Relaxed surfaces of SnGa6O10F2 (C2/m)

Miller indices refer to the conventional cell with roughly a = 12.2 Å, b = 3.1 Å, c = 23.0 Å, beta = 89.3°. A slab's termination, or an adsorbate's site, needn't be the most stable one. Unless it was free, the lattice is the bulk crystal's, which may come from another functional.

A (001) slab (4 F, 12 Ga, 20 O and 2 Sn atoms), relaxed in r2SCAN+rVV10:
38
Lattice="3.122 0 0 -1.561 6.1064 0 0 0 36.7339" pbc="T T F"
F 1.561 0.624 7.235
F 0 2.769 8.352
Ga 0 5.895 8.747
O 1.561 4.922 9.048
Ga 1.561 3.052 9.455
O 1.561 1.162 10.087
O 0 3.244 10.799
Ga 0 1.337 11.494
O 1.561 5.539 11.904
Ga 0 4.594 12.101
O 1.561 1.66 12.599
O 0 3.769 13.75
Sn 1.561 2.565 14.404
O 0 1.369 15.068
O 1.561 3.473 16.209
Ga 0 0.567 16.731
O 0 5.722 16.919
Ga 0 3.805 17.307
O 0 1.906 18.044
O 1.561 4.024 18.69
Ga 1.561 2.126 19.427
O 1.561 0.209 19.815
Ga 1.561 5.363 20.003
O 0 2.457 20.525
O 1.561 4.561 21.666
Sn 0 3.365 22.33
O 1.561 2.161 22.983
O 0 4.27 24.135
Ga 1.561 1.337 24.633
O 0 0.392 24.83
Ga 1.561 4.593 25.24
O 1.561 2.687 25.935
O 0 4.768 26.647
Ga 0 2.878 27.279
O 0 1.008 27.686
Ga 1.561 0.035 27.987
F 1.561 3.162 28.382
F 0 5.306 29.499

A (001) slab (8 F, 24 Ga, 40 O and 4 Sn atoms), relaxed in r2SCAN+rVV10 with the first 40 atoms held:
76
Lattice="3.122 0 0 -1.561 6.1064 0 0 0 59.7689" pbc="T T F"
O 0 1.9 18.045
O 1.561 4.031 18.689
Ga 1.561 2.119 19.437
O 1.561 0.199 19.859
Ga 1.561 5.338 20.057
O 0 2.479 20.548
O 1.561 4.566 21.76
Sn 0 3.33 22.399
O 1.561 2.079 23.013
O 0 4.159 24.259
Ga 1.561 1.256 24.683
O 0 0.302 24.898
Ga 1.561 4.512 25.384
O 1.561 2.565 26.052
O 0 4.669 26.801
Ga 0 2.743 27.386
O 0 0.842 27.81
Ga 0 6.037 28.229
F 1.561 3.027 28.511
F 0 4.823 29.594
F 1.561 1.019 30.175
F 0 2.816 31.258
Ga 0 5.912 31.54
O 1.561 5 31.959
Ga 1.561 3.099 32.383
O 1.561 1.173 32.968
O 0 3.278 33.717
Ga 0 1.33 34.384
O 1.561 5.54 34.871
Ga 0 4.586 35.085
O 1.561 1.683 35.51
O 0 3.764 36.756
Sn 1.561 2.513 37.369
O 0 1.277 38.009
O 1.561 3.364 39.221
Ga 0 0.505 39.712
O 0 5.643 39.91
Ga 0 3.723 40.332
O 0 1.812 41.08
O 1.561 3.943 41.724
F 1.561 0.621 7.246
F 0 2.763 8.359
Ga 0 5.89 8.755
O 1.561 4.917 9.055
Ga 1.561 3.047 9.463
O 1.561 1.157 10.095
O 0 3.239 10.806
Ga 0 1.332 11.502
O 1.561 5.533 11.912
Ga 0 4.588 12.109
O 1.561 1.656 12.607
O 0 3.765 13.758
Sn 1.561 2.561 14.412
O 0 1.365 15.073
O 1.561 3.469 16.217
Ga 0 0.561 16.735
O 0 5.719 16.924
Ga 0 3.806 17.315
Ga 1.561 2.037 42.454
O 1.561 0.123 42.845
Ga 1.561 5.282 43.034
O 0 2.373 43.551
O 1.561 4.477 44.696
Sn 0 3.281 45.357
O 1.561 2.078 46.01
O 0 4.187 47.162
Ga 1.561 1.254 47.66
O 0 0.309 47.857
Ga 1.561 4.51 48.267
O 1.561 2.604 48.963
O 0 4.685 49.674
Ga 0 2.796 50.306
O 0 0.926 50.714
Ga 0 6.059 51.014
F 1.561 3.08 51.409
F 0 5.221 52.523
